Relaxed surfaces of BeHfTe (P63/mmc)

Miller indices refer to the conventional cell with roughly a = 3.8 Å, c = 20.3 Å. A slab's termination, or an adsorbate's site, needn't be the most stable one. Unless it was free, the lattice is the bulk crystal's, which may come from another functional.

A (0001) slab (4 Be, 4 Hf and 4 Te atoms), relaxed in r2SCAN+rVV10:
12
Lattice="3.8434 0 0 -1.9217 3.3285 0 0 0 31.5608" pbc="T T F"
Te 1.922 1.109 7.51
Hf 0 0 9.254
Be 1.922 1.109 10.908
Be 0 2.219 10.891
Hf 0 0 12.495
Te 1.922 1.109 14.262
Te 0 2.219 17.299
Hf 0 0 19.066
Be 1.922 1.109 20.67
Be 0 2.219 20.653
Hf 0 0 22.307
Te 0 2.219 24.051
